Relaxed surfaces of Fe5Pd7 (C2/m)

Miller indices refer to the conventional cell with roughly a = 13.7 Å, b = 2.8 Å, c = 9.2 Å, beta = 103.8°. A slab's termination, or an adsorbate's site, needn't be the most stable one. Unless it was free, the lattice is the bulk crystal's, which may come from another functional.

A (001) slab (10 Fe and 14 Pd atoms, net moment 36 μB), relaxed in r2SCAN with the first 12 atoms held:
24
Lattice="2.7858 0 0 -1.3929 6.755 0 0 0 30.0356" pbc="T T F"
Fe 1.393 3.26 11.537
Pd 0 5.584 11.699
Fe 0 1.152 11.861
Pd 0 3.659 13.737
Fe 1.393 1.493 13.965
Pd 1.393 6.068 13.976
Pd 0 2.218 16.06
Fe 1.393 4.412 16.159
Pd 0 6.606 16.258
Pd 1.393 2.757 18.341
Fe 0 0.576 18.352
Pd 0 5.166 18.581
Pd 0 4.708 7.083
Pd 1.393 2.297 7.249
Fe 0 0.094 7.516
Fe 0 2.981 9.361
Pd 1.393 5.125 9.417
Pd 1.393 0.831 9.682
Fe 1.393 0.927 20.453
Pd 0 3.255 20.628
Fe 1.393 5.543 20.784
Pd 0 1.305 22.606
Fe 0 5.919 22.768
Pd 1.393 3.778 22.922

A (311) slab (25 Fe and 35 Pd atoms, net moment 90.8 μB), relaxed in r2SCAN:
60
Lattice="7.943 0 0 -0.5268 9.6193 0 0 0 23.4192" pbc="T T F"
Pd 0.3 1.756 7.221
Pd 5.505 1.907 7.304
Pd 1.501 4.202 7.312
Pd 2.74 6.611 7.347
Pd 1.158 8.99 7.275
Pd 3.979 8.983 7.292
Fe 6.529 9.065 7.302
Fe 6.868 4.228 7.36
Fe 0.026 6.514 7.386
Fe 2.86 1.864 7.481
Pd 4.31 4.377 7.478
Fe 5.447 6.708 7.497
Fe 1.476 0.934 9.424
Fe 6.471 5.557 9.427
Pd -0.41 7.994 9.396
Pd 6.819 0.795 9.459
Pd 4.081 0.972 9.517
Fe 5.395 3.231 9.502
Pd 0.037 3.261 9.472
Pd 2.391 8.14 9.539
Fe 4.96 8.164 9.479
Pd 1.231 5.701 9.554
Fe 3.911 5.839 9.592
Pd 2.825 3.432 9.679
Fe 4.964 4.669 11.588
Pd 6.066 7.071 11.563
Fe 0 0 11.71
Pd 2.584 0.117 11.698
Fe 3.926 2.352 11.737
Pd 6.511 2.356 11.665
Pd -0.263 4.81 11.71
Fe 3.49 7.267 11.683
Pd 4.833 9.502 11.722
Fe 2.452 4.95 11.831
Pd 0.905 7.264 11.754
Pd 1.35 2.548 11.856
Pd 4.591 6.187 13.741
Fe 3.505 3.78 13.827
Fe 2.456 1.456 13.94
Pd 5.025 1.479 13.88
Pd 6.185 3.918 13.866
Fe 2.021 6.389 13.917
Pd 7.379 6.358 13.947
Pd 3.336 8.648 13.902
Pd 7.827 1.625 14.024
Fe 0.945 4.063 13.992
Fe 5.94 8.685 13.995
Pd 0.597 8.825 13.96
Fe 1.97 2.912 15.923
Pd 3.106 5.242 15.941
Fe 4.556 7.755 15.938
Fe 7.39 3.105 16.033
Fe 0.887 0.554 16.117
Pd 3.437 0.636 16.127
Pd 6.258 0.629 16.144
Pd 4.676 3.008 16.072
Fe 0.548 5.391 16.06
Pd 5.915 5.417 16.107
Pd 1.911 7.712 16.115
Pd 7.116 7.863 16.198

A (20-1) slab (20 Fe and 28 Pd atoms, net moment 72.3 μB), relaxed in r2SCAN:
48
Lattice="2.7858 0 0 0 19.9024 0 0 0 26.3894" pbc="T T F"
Pd 1.393 2.981 7.529
Pd 0 5.507 7.721
Pd 1.393 7.865 8.013
Pd 1.393 15.858 8.077
Pd 0 18.231 8.202
Fe 0 10.037 8.404
Fe 1.393 0.503 8.611
Fe 1.393 12.041 9.044
Fe 0 2.315 9.54
Pd 0 14.104 9.613
Pd 1.393 4.497 9.849
Fe 0 6.906 10.033
Fe 1.393 17.072 10.198
Pd 1.393 9.338 10.393
Pd 0 19.447 10.625
Fe 0 11.51 11.011
Fe 1.393 1.58 11.475
Fe 1.393 13.526 11.713
Fe 0 3.728 11.913
Pd 0 15.714 12.005
Pd 1.393 5.95 12.097
Pd 0 8.245 12.526
Pd 1.393 18.028 12.644
Pd 1.393 10.555 13.028
Pd 0 0.362 13.361
Pd 0 12.791 13.745
Pd 1.393 2.672 13.863
Pd 0 4.967 14.292
Pd 1.393 15.105 14.384
Fe 1.393 7.189 14.476
Fe 0 17.294 14.676
Fe 0 9.338 14.915
Fe 1.393 19.31 15.379
Pd 1.393 11.372 15.764
Pd 0 1.579 15.996
Fe 0 13.747 16.191
Fe 1.393 4.011 16.356
Pd 0 6.42 16.54
Fe 1.393 8.602 16.85
Pd 1.393 16.715 16.776
Fe 0 18.778 17.345
Fe 0 10.415 17.779
Fe 1.393 0.88 17.985
Pd 1.393 12.589 18.188
Pd 0 14.961 18.313
Pd 0 3.052 18.376
Pd 1.393 5.411 18.669
Pd 0 7.936 18.86

A (40-1) slab (40 Fe and 56 Pd atoms, net moment 144.1 μB), relaxed in r2SCAN:
96
Lattice="2.7858 0 0 0 35.9176 0 0 0 27.7" pbc="T T F"
Fe 0 35.587 7.382
Pd 0 15.215 7.615
Pd 1.393 33.341 7.761
Fe 0 11.067 7.964
Fe 1.393 13.132 8.026
Fe 1.393 29.118 8.016
Fe 0 31.176 8.056
Pd 1.393 8.912 8.207
Pd 0 26.957 8.215
Pd 0 6.619 8.623
Pd 1.393 24.658 8.593
Pd 0 22.293 8.794
Pd 0 1.911 8.899
Pd 1.393 4.241 8.887
Pd 1.393 19.956 8.888
Pd 0 17.583 9.084
Pd 1.393 35.528 9.485
Fe 1.393 15.45 9.753
Fe 0 33.345 9.935
Fe 0 13.256 10.029
Pd 1.393 10.989 10.071
Pd 0 28.962 10.126
Fe 1.393 31.207 10.116
Fe 0 8.531 10.43
Fe 1.393 26.514 10.438
Fe 1.393 21.802 10.926
Pd 0 24.065 10.918
Fe 0 3.844 11.027
Pd 1.393 6.09 10.955
Fe 0 19.67 11.008
Fe 1.393 1.717 11.143
Pd 1.393 17.516 11.496
Pd 0 35.467 11.844
Pd 0 15.188 11.953
Pd 1.393 33.144 12.117
Pd 1.393 12.859 12.236
Pd 0 30.823 12.343
Pd 0 10.55 12.436
Pd 1.393 28.511 12.485
Pd 0 26.189 12.65
Pd 1.393 8.235 12.65
Fe 0 6.084 13.114
Fe 0 21.909 13.079
Fe 1.393 24.032 13.073
Fe 1.393 3.962 13.171
Pd 1.393 19.673 13.207
Pd 0 1.76 13.361
Fe 0 17.223 13.687
Fe 1.393 35.097 14.013
Pd 1.393 14.642 14.339
Fe 0 12.44 14.529
Pd 0 32.646 14.493
Fe 1.393 10.318 14.586
Fe 0 28.288 14.627
Fe 1.393 30.41 14.621
Pd 0 8.167 15.05
Pd 1.393 26.131 15.05
Pd 0 23.809 15.215
Pd 1.393 5.852 15.264
Pd 1.393 21.496 15.357
Pd 0 3.543 15.464
Pd 0 19.175 15.583
Pd 1.393 1.214 15.747
Pd 1.393 16.853 15.856
Pd 0 34.804 16.204
Fe 0 14.685 16.557
Pd 0 10.312 16.745
Fe 1.393 12.558 16.673
Fe 1.393 32.65 16.692
Pd 1.393 28.254 16.782
Fe 0 30.518 16.774
Fe 1.393 7.871 17.27
Fe 0 25.806 17.262
Pd 0 5.413 17.629
Fe 0 21.113 17.584
Pd 1.393 23.358 17.574
Fe 1.393 3.146 17.671
Fe 1.393 18.975 17.765
Fe 0 0.952 17.947
Pd 0 16.791 18.215
Pd 1.393 34.736 18.616
Pd 0 12.161 18.813
Pd 1.393 14.491 18.801
Pd 0 32.364 18.812
Pd 1.393 30.027 18.906
Pd 1.393 9.783 19.077
Pd 0 27.662 19.107
Pd 0 7.49 19.493
Pd 1.393 25.363 19.485
Fe 1.393 21.143 19.644
Fe 0 3.27 19.674
Fe 1.393 5.335 19.736
Fe 0 23.202 19.684
Pd 0 18.978 19.939
Pd 1.393 1.187 20.085
Fe 1.393 16.733 20.318
